Relaxed structures: P-3m1 MgCl2(0001) on R-3m KTbS2(10-14)

12 cells of MgCl2(0001) on 4 of KTbS2(10-14), with [5-1-40] along [3-2-1-1]; the film is strained by +3.1% and −0.3% in the plane and −0.8% along its normal. The learned potential PET-MAD placed the film on the substrate, for up to three pairs of terminations. DFT then relaxed up to 6 Å on each side of the interface, with the rest of the substrate held and the rest of the film rigid, and the same atoms of each slab alone.

The interface (96 Cl, 28 K, 48 Mg, 56 S and 28 Tb atoms), relaxed in r2SCAN+rVV10:
256
Lattice="4.0382 8.6423 0 -12.1148 8.6423 0 0 0 56" pbc="T T F"
K -8.071 5.933 7.386
K -4.033 5.933 7.386
K 0.005 5.933 7.386
S -10.093 8.427 7.381
S -6.055 8.427 7.381
S -2.017 8.427 7.381
S 2.022 8.427 7.381
K -8.071 14.575 7.386
S -2.018 3.438 7.73
S -10.094 12.08 7.73
S -6.056 12.08 7.73
S -2.018 12.08 7.73
Tb 0 1.52 7.761
Tb -8.077 10.163 7.761
Tb -4.038 10.163 7.761
Tb 0 10.163 7.761
S 0 1.644 10.404
S -8.076 10.286 10.404
S -4.038 10.286 10.404
S 0 10.286 10.404
Tb -2.02 3.558 10.478
K -10.094 7.817 10.478
K -6.056 7.817 10.478
K -2.018 7.817 10.478
K 2.021 7.817 10.478
Tb -10.096 12.2 10.478
Tb -6.058 12.2 10.478
Tb -2.02 12.2 10.478
S -4.039 5.407 10.657
S -0.001 5.407 10.657
S -8.077 14.05 10.657
S -4.039 14.05 10.657
S -2.019 3.533 13.252
S -10.096 12.175 13.252
S -6.057 12.175 13.252
S -2.019 12.175 13.252
K 0 1.095 13.43
Tb -4.038 5.416 13.43
Tb 0 5.416 13.43
K -8.076 9.737 13.43
K -4.038 9.737 13.43
K 0 9.737 13.43
Tb -8.077 14.058 13.43
Tb -4.038 14.058 13.43
S -10.096 7.299 13.608
S -6.057 7.299 13.608
S -2.019 7.299 13.608
S 2.019 7.299 13.608
S -4.038 5.42 16.197
S 0 5.42 16.197
S -8.077 14.062 16.197
S -4.038 14.062 16.197
K -2.019 2.982 16.375
Tb -10.096 7.303 16.375
Tb -6.057 7.303 16.375
Tb -2.019 7.303 16.375
Tb 2.019 7.303 16.375
K -10.096 11.624 16.375
K -6.057 11.624 16.375
K -2.019 11.624 16.375
S 0 0.543 16.552
S -8.076 9.186 16.552
S -4.038 9.186 16.552
S 0 9.186 16.552
S -10.096 7.307 19.141
S -6.057 7.307 19.141
S -2.019 7.307 19.141
S 2.019 7.307 19.141
Tb 0 0.547 19.319
K -4.038 4.868 19.319
K 0 4.868 19.319
Tb -8.077 9.19 19.319
Tb -4.038 9.19 19.319
Tb 0 9.19 19.319
K -8.077 13.511 19.319
K -4.038 13.511 19.319
S -2.019 2.43 19.497
S -10.096 11.073 19.497
S -6.057 11.073 19.497
S -2.019 11.073 19.497
S -0.001 0.537 22.102
S -8.077 9.183 22.106
S -4.034 9.185 22.105
S -0.001 9.184 22.095
K 2.017 6.774 22.247
Tb -2.015 2.397 22.279
K -6.05 6.783 22.254
K -2.023 6.777 22.264
Tb -10.1 11.035 22.278
Tb -6.056 11.03 22.282
Tb -2.017 11.04 22.275
K -6.056 15.426 22.267
S -4.034 4.311 22.359
S -0.002 4.313 22.361
S -8.074 12.955 22.354
S -4.039 12.959 22.353
S -2.016 2.51 25.034
Tb -4.032 4.429 25.002
Tb -0.006 4.435 25.01
S -10.1 11.157 25.03
S -6.052 11.164 25.038
S -2.019 11.167 25.031
Tb -8.079 13.076 24.984
Tb -4.03 13.088 24.984
S -6.038 6.204 25.316
S 2.008 6.192 25.315
K -0.001 8.681 25.286
K 0 0.038 25.381
S -2.019 6.189 25.351
K -8.072 8.688 25.414
K -4.036 8.694 25.42
S -6.059 14.824 25.358
Cl -3.803 3.369 28.476
Cl -0.343 4.752 28.489
Cl -0.065 8.39 28.521
Cl -0.693 1.155 28.556
Cl -6.856 5.491 28.647
Cl -3.485 6.988 28.562
Cl -6.48 9.104 28.613
Cl -3.136 10.539 28.583
Cl -9.432 11.27 28.649
Cl -9.806 7.699 28.67
Cl -6.127 12.706 28.662
Cl -9.065 14.86 28.657
Mg -2.529 5.04 29.811
Mg 0.524 2.869 29.917
Mg 0.873 6.462 29.867
Mg -2.214 8.627 29.925
Mg 1.178 10.078 29.853
Mg -1.878 12.23 29.929
Mg -5.573 7.176 29.958
Mg -8.588 9.355 30.035
Mg -5.23 10.786 29.983
Mg -8.233 12.954 30.036
Mg -4.891 14.387 30.013
Mg -7.896 16.552 30.015
Cl -1.647 3.129 31.192
Cl -1.276 6.687 31.197
Cl -0.936 10.311 31.232
Cl 1.705 4.566 31.301
Cl -4.623 5.247 31.252
Cl 2.04 8.178 31.262
Cl -4.318 8.858 31.311
Cl -10.74 9.627 31.346
Cl -3.973 12.443 31.342
Cl -7.669 7.431 31.354
Cl -7.336 11.023 31.371
Cl -6.993 14.642 31.383
Cl -0.69 1.213 34.383
Cl -3.718 3.373 34.383
Cl -0.353 4.814 34.383
Cl -6.747 5.534 34.383
Cl -3.382 6.975 34.383
Cl -9.776 7.695 34.383
Cl -0.017 8.415 34.383
Cl -6.411 9.135 34.383
Cl -3.045 10.575 34.383
Cl -9.439 11.296 34.383
Cl -6.074 12.736 34.383
Cl -9.103 14.897 34.383
Mg 0.546 2.897 35.731
Mg -2.482 5.057 35.731
Mg 0.883 6.497 35.731
Mg -5.511 7.218 35.731
Mg -2.146 8.658 35.731
Mg -8.54 9.378 35.731
Mg 1.219 10.098 35.731
Mg -5.175 10.819 35.731
Mg -1.809 12.259 35.731
Mg -8.203 12.979 35.731
Mg -4.838 14.42 35.731
Mg -7.867 16.58 35.731
Cl -1.584 3.139 37.079
Cl 1.781 4.579 37.079
Cl -4.613 5.299 37.079
Cl -1.248 6.74 37.079
Cl -7.641 7.46 37.079
Cl 2.118 8.18 37.079
Cl -4.276 8.9 37.079
Cl -10.67 9.62 37.079
Cl -0.911 10.341 37.079
Cl -7.305 11.061 37.079
Cl -3.94 12.501 37.079
Cl -6.968 14.662 37.079
Cl -0.69 1.213 40.184
Cl -3.718 3.373 40.184
Cl -0.353 4.814 40.184
Cl -6.747 5.534 40.184
Cl -3.382 6.975 40.184
Cl -9.776 7.695 40.184
Cl -0.017 8.415 40.184
Cl -6.411 9.135 40.184
Cl -3.045 10.575 40.184
Cl -9.439 11.296 40.184
Cl -6.074 12.736 40.184
Cl -9.103 14.897 40.184
Mg 0.546 2.897 41.531
Mg -2.482 5.057 41.531
Mg 0.883 6.497 41.531
Mg -5.511 7.218 41.531
Mg -2.146 8.658 41.531
Mg -8.54 9.378 41.531
Mg 1.219 10.098 41.531
Mg -5.175 10.819 41.531
Mg -1.809 12.259 41.531
Mg -8.203 12.979 41.531
Mg -4.838 14.42 41.531
Mg -7.867 16.58 41.531
Cl -1.584 3.139 42.88
Cl 1.781 4.579 42.88
Cl -4.613 5.299 42.88
Cl -1.248 6.74 42.88
Cl -7.641 7.46 42.88
Cl 2.118 8.18 42.88
Cl -4.276 8.9 42.88
Cl -10.67 9.62 42.88
Cl -0.911 10.341 42.88
Cl -7.305 11.061 42.88
Cl -3.94 12.501 42.88
Cl -6.968 14.662 42.88
Cl -0.662 1.229 45.965
Cl -3.69 3.39 45.965
Cl -0.325 4.83 45.965
Cl -6.719 5.551 45.965
Cl -3.354 6.991 45.965
Cl -9.748 7.711 45.965
Cl 0.011 8.431 45.965
Cl -6.382 9.152 45.965
Cl -3.017 10.592 45.965
Cl -9.411 11.312 45.965
Cl -6.046 12.752 45.965
Cl -9.075 14.913 45.965
Mg 0.574 2.914 47.312
Mg -2.455 5.074 47.312
Mg 0.91 6.515 47.312
Mg -5.484 7.235 47.312
Mg -2.119 8.675 47.312
Mg -8.512 9.395 47.312
Mg 1.247 10.116 47.312
Mg -5.147 10.836 47.312
Mg -1.782 12.276 47.312
Mg -8.176 12.996 47.312
Mg -4.811 14.437 47.312
Mg -7.839 16.597 47.312
Cl -1.554 3.156 48.671
Cl 1.811 4.597 48.671
Cl -4.583 5.317 48.671
Cl -1.218 6.758 48.671
Cl -7.612 7.478 48.671
Cl 2.148 8.198 48.671
Cl -4.246 8.918 48.671
Cl -10.64 9.638 48.671
Cl -0.881 10.358 48.671
Cl -7.275 11.079 48.671
Cl -3.91 12.519 48.671
Cl -6.938 14.68 48.671

The strained slab of P-3m1 MgCl2(0001) alone (96 Cl and 48 Mg atoms), relaxed in r2SCAN+rVV10:
144
Lattice="4.0382 8.6423 0 -12.1148 8.6423 0 0 0 33.6" pbc="T T F"
Cl -0.74 1.176 6.766
Cl -3.771 3.335 6.766
Cl -0.405 4.774 6.766
Cl -6.798 5.497 6.765
Cl -3.433 6.936 6.766
Cl -9.827 7.656 6.766
Cl -0.069 8.376 6.766
Cl -6.46 9.096 6.765
Cl -3.096 10.534 6.765
Cl -9.489 11.256 6.766
Cl -6.125 12.698 6.766
Cl -9.153 14.857 6.767
Mg 0.496 2.859 8.123
Mg -2.535 5.019 8.123
Mg 0.831 6.46 8.122
Mg -5.564 7.181 8.123
Mg -2.198 8.621 8.124
Mg -8.591 9.341 8.122
Mg 1.167 10.062 8.123
Mg -5.226 10.782 8.121
Mg -1.864 12.222 8.123
Mg -8.256 12.941 8.123
Mg -4.89 14.383 8.123
Mg -7.919 16.544 8.122
Cl -1.63 3.101 9.469
Cl 1.733 4.542 9.47
Cl -4.662 5.262 9.47
Cl -1.296 6.702 9.469
Cl -7.689 7.422 9.47
Cl 2.07 8.142 9.469
Cl -4.324 8.863 9.469
Cl -10.716 9.582 9.469
Cl -0.96 10.304 9.469
Cl -7.353 11.024 9.469
Cl -3.99 12.465 9.471
Cl -7.017 14.625 9.469
Cl -0.688 1.203 12.547
Cl -3.717 3.364 12.547
Cl -0.352 4.804 12.547
Cl -6.746 5.525 12.547
Cl -3.381 6.965 12.547
Cl -9.774 7.685 12.547
Cl -0.015 8.405 12.547
Cl -6.409 9.126 12.547
Cl -3.044 10.566 12.547
Cl -9.438 11.286 12.547
Cl -6.073 12.726 12.547
Cl -9.101 14.887 12.547
Mg 0.548 2.887 13.895
Mg -2.481 5.048 13.895
Mg 0.884 6.488 13.895
Mg -5.51 7.208 13.895
Mg -2.144 8.649 13.895
Mg -8.538 9.369 13.895
Mg 1.221 10.089 13.895
Mg -5.173 10.809 13.895
Mg -1.808 12.249 13.895
Mg -8.202 12.97 13.895
Mg -4.837 14.41 13.895
Mg -7.865 16.571 13.895
Cl -1.583 3.129 15.243
Cl 1.783 4.57 15.243
Cl -4.611 5.29 15.243
Cl -1.246 6.73 15.243
Cl -7.64 7.45 15.243
Cl 2.119 8.171 15.243
Cl -4.275 8.891 15.243
Cl -10.669 9.611 15.243
Cl -0.91 10.331 15.243
Cl -7.303 11.051 15.243
Cl -3.938 12.492 15.243
Cl -6.967 14.652 15.243
Cl -0.688 1.203 18.348
Cl -3.717 3.364 18.348
Cl -0.352 4.804 18.348
Cl -6.746 5.525 18.348
Cl -3.381 6.965 18.348
Cl -9.774 7.685 18.348
Cl -0.015 8.405 18.348
Cl -6.409 9.126 18.348
Cl -3.044 10.566 18.348
Cl -9.438 11.286 18.348
Cl -6.073 12.726 18.348
Cl -9.101 14.887 18.348
Mg 0.548 2.887 19.695
Mg -2.481 5.048 19.695
Mg 0.884 6.488 19.695
Mg -5.51 7.208 19.695
Mg -2.144 8.649 19.695
Mg -8.538 9.369 19.695
Mg 1.221 10.089 19.695
Mg -5.173 10.809 19.695
Mg -1.808 12.249 19.695
Mg -8.202 12.97 19.695
Mg -4.837 14.41 19.695
Mg -7.865 16.571 19.695
Cl -1.583 3.129 21.044
Cl 1.783 4.57 21.044
Cl -4.611 5.29 21.044
Cl -1.246 6.73 21.044
Cl -7.64 7.45 21.044
Cl 2.119 8.171 21.044
Cl -4.275 8.891 21.044
Cl -10.669 9.611 21.044
Cl -0.91 10.331 21.044
Cl -7.303 11.051 21.044
Cl -3.938 12.492 21.044
Cl -6.967 14.652 21.044
Cl -0.66 1.22 24.129
Cl -3.689 3.381 24.129
Cl -0.324 4.821 24.129
Cl -6.718 5.541 24.129
Cl -3.352 6.981 24.129
Cl -9.746 7.702 24.129
Cl 0.013 8.422 24.129
Cl -6.381 9.142 24.129
Cl -3.016 10.582 24.129
Cl -9.41 11.303 24.129
Cl -6.045 12.743 24.129
Cl -9.073 14.903 24.129
Mg 0.575 2.904 25.476
Mg -2.454 5.065 25.476
Mg 0.911 6.505 25.476
Mg -5.482 7.225 25.476
Mg -2.117 8.666 25.476
Mg -8.511 9.386 25.476
Mg 1.248 10.106 25.476
Mg -5.146 10.826 25.476
Mg -1.781 12.267 25.476
Mg -8.175 12.987 25.476
Mg -4.809 14.427 25.476
Mg -7.838 16.588 25.476
Cl -1.553 3.147 26.835
Cl 1.812 4.587 26.835
Cl -4.581 5.308 26.835
Cl -1.216 6.748 26.835
Cl -7.61 7.468 26.835
Cl 2.149 8.188 26.835
Cl -4.245 8.909 26.835
Cl -10.639 9.629 26.835
Cl -0.88 10.349 26.835
Cl -7.274 11.069 26.835
Cl -3.908 12.51 26.835
Cl -6.937 14.67 26.835
